Relaxed point defects in Si5As6O25 (P-31c)

Each is one defect in a periodic cell, named by the atoms that it adds and removes. Nearby atoms may have rearranged, and its site needn't be the most stable one. Unless it was free, the lattice is the bulk crystal's, which may come from another functional.

One O vacancy (As36O149Si30), relaxed in r2SCAN:
215
Lattice="-12.1408 -7.0095 0 12.1408 -7.0095 0 -24.2816 0 16.9712" pbc="T T T"
O -0.193 -13.795 0.001
O 4.066 -7.164 0.019
Si -4.096 -11.731 0.393
Si -8.115 -4.713 0.415
Si -0.012 -4.681 0.5
O -6.8 -8.693 0.563
O -9.374 -8.605 0.63
O 1.258 -8.598 0.616
O 6.819 -8.605 0.593
O -1.316 -8.464 0.604
O -4.098 -3.853 0.631
O 3.949 -3.857 0.581
O -2.755 -1.672 0.587
O -0.138 -10.734 0.706
O -2.843 -11.041 1.263
O 2.78 -10.96 1.432
O -8.149 -6.155 1.445
O 8.02 -6.162 1.431
O -6.848 -4.002 1.448
O -5.372 -10.992 1.45
O 1.247 -3.959 1.526
O -1.242 -3.918 1.51
Si -4.065 -7.056 1.553
Si 3.98 -7.083 1.597
Si -12.24 -6.86 1.587
O -0.047 -6.087 1.595
As 2.11 -9.48 1.768
As -5.895 -9.45 1.776
As -9.205 -7.402 1.811
As -1.079 -7.364 1.85
As 7.004 -7.427 1.793
As -5.237 -4.26 1.817
As 2.862 -4.24 1.818
As -1.816 -2.382 1.803
As -1.312 -11.02 2.046
O -12.606 -8.383 2.048
O -4.485 -8.519 2.08
O -10.7 -6.629 2.052
O -5.12 -5.952 2.076
O 2.973 -5.926 2.087
O 3.415 -8.467 2.242
O 5.459 -6.771 2.158
O -2.616 -6.688 2.178
O -13.177 -5.78 2.281
O 1.209 -9.643 3.175
O -6.654 -9.2 3.226
O -8.73 -10.678 3.268
O -8.969 -8.111 3.295
O -0.767 -8.147 3.293
O -4.77 -3.676 3.294
O -2.572 -2.315 3.269
O -4.815 -1.113 3.253
Si -8.083 -9.337 4.219
Si -4.042 -2.341 4.224
Si 0.141 -9.13 4.394
O -1.32 -9.702 5.104
O -7.066 -10.45 5.174
O -9.487 -9.667 5.25
O -15.632 -7.968 5.184
O -7.57 -7.949 5.206
O 0.578 -7.768 5.238
O -3.123 -3.481 5.229
O -5.509 -2.508 5.214
O -11.08 -3.273 5.335
O -3.397 -8.405 6.158
O -9.532 -13.647 6.331
O -7.036 -12.839 6.301
O -11.554 -8.391 6.271
O -5.449 -6.768 6.316
O -13.6 -6.728 6.278
O -11.162 -5.8 6.282
O -2.992 -5.839 6.339
O -7.598 -1.389 6.402
As -6.839 -11.165 6.64
As -2.13 -9.478 6.572
As -15.151 -7.369 6.637
As -10.251 -9.426 6.689
As -7.023 -7.373 6.651
As -10.879 -4.17 6.711
As -2.834 -4.169 6.696
As -6.242 -2.408 6.683
As 1.092 -7.284 6.762
Si -3.946 -7.036 6.847
Si -12.115 -6.99 6.851
Si -20.183 -6.932 6.909
O -16.14 -6.081 7
O -7.998 -6.087 7.036
O -14.913 -3.93 6.994
O -13.386 -10.944 7.14
O -5.245 -10.934 7.061
O -9.279 -3.977 7.072
O -6.82 -3.913 7.068
O -10.893 -10.889 7.158
O 0.056 -6.064 7.176
O -13.354 -1.673 7.747
O -7.984 -10.781 7.828
O -10.82 -1.55 7.842
O -16.142 -10.795 7.863
O -17.488 -8.621 7.883
O -9.336 -8.611 7.86
O -14.938 -8.529 7.853
O -6.784 -8.532 7.864
O -12.03 -3.826 7.897
Si -16.153 -4.677 8.048
Si -8.035 -4.678 8.083
Si -12.123 -11.616 8.174
O -3.873 -7.141 8.43
O -12.15 -7.048 8.435
O -20.259 -6.824 8.484
Si -16.19 -9.318 8.913
Si -8.027 -9.319 8.903
Si -12.107 -2.35 8.91
O -14.821 -5.375 9.022
O -17.419 -5.473 9.052
O -9.308 -5.475 9.078
O -6.738 -5.367 9.084
O -16.174 -3.227 9.131
O -8.112 -3.195 9.119
O -13.368 -12.419 9.209
O -10.82 -12.327 9.218
O -12.178 -10.159 9.2
O -9.258 -10.06 9.905
O -14.936 -10.012 9.906
O -24.293 -7.9 9.852
O -13.371 -3.073 9.906
O -18.909 -3.029 9.916
O -10.847 -3.044 9.947
O -17.435 -10.069 9.952
O -16.202 -7.882 9.953
O -8.05 -7.876 9.954
Si -12.124 -7.034 10.024
Si -3.955 -7.009 10.014
Si -20.264 -6.952 10.065
As -17.98 -11.609 10.295
As -21.378 -9.785 10.308
As -17.256 -6.631 10.271
As -9.116 -6.637 10.293
As -13.947 -4.608 10.256
As -17.307 -2.777 10.311
As -13.354 -9.799 10.364
As -25.239 -6.624 10.358
As -22.038 -4.508 10.386
O -16.56 -12.548 10.483
O -21.297 -8.092 10.543
O -18.78 -7.362 10.545
O -10.636 -7.387 10.536
O -12.551 -5.564 10.543
O -5.009 -8.098 10.565
O -13.132 -8.126 10.674
O -26.788 -7.28 10.69
O -20.721 -5.554 10.743
O -18.741 -11.825 11.745
O -17.054 -5.876 11.718
O -8.941 -5.872 11.748
O -14.746 -4.748 11.684
O -13.157 -10.597 11.793
O -20.851 -10.331 11.774
O -24.643 -6.089 11.802
O -22.813 -4.28 11.826
O -16.891 -3.341 11.805
Si -20.232 -11.69 12.74
Si -16.206 -4.708 12.721
Si -24.267 -4.644 12.8
O -15.672 -6.148 13.589
O -19.766 -13.1 13.688
O -21.676 -11.384 13.715
O -19.245 -10.604 13.695
O -25.736 -4.854 13.742
O -17.654 -4.517 13.717
O -15.234 -3.629 13.69
O -23.746 -3.249 13.737
O -23.38 -5.787 13.797
O -27.423 -8.213 14.736
O -11.658 -5.558 14.742
O -19.245 -8.208 14.789
O -29.87 -7.337 14.808
O -13.629 -7.314 14.756
O -19.786 -5.647 14.839
O -21.742 -7.4 14.91
O -27.895 -5.613 14.865
O -23.264 -1.068 15.028
As -27.201 -9.869 15.142
As -31.413 -6.681 15.15
As -15.203 -6.702 15.077
As -22.475 -11.559 15.153
As -19.028 -9.868 15.156
As -23.251 -6.646 15.218
As -26.506 -4.669 15.198
As -18.447 -4.618 15.16
As -23.165 -2.759 15.211
Si -28.377 -7.07 15.363
Si -20.241 -7.091 15.406
Si -12.197 -6.932 15.408
O -16.174 -7.991 15.486
O -32.416 -7.948 15.53
O -24.315 -7.898 15.493
O -27.074 -3.136 15.515
O -21.56 -3.081 15.508
O -19.084 -3.118 15.487
O -23.096 -10.079 15.578
O -17.436 -10.116 15.555
O -25.606 -10.036 15.567
O -15.038 -5.503 16.242
O -21.57 -12.384 16.33
O -28.41 -10.258 16.257
O -20.183 -10.245 16.338
O -31.159 -5.504 16.343
O -25.613 -5.396 16.443
O -17.586 -5.417 16.375
O -24.25 -3.23 16.418
Si -16.183 -9.393 16.543
O -23.051 -5.524 16.478
Si -20.278 -2.376 16.535
Si -24.363 -9.377 16.599
O -28.313 -7.091 16.943
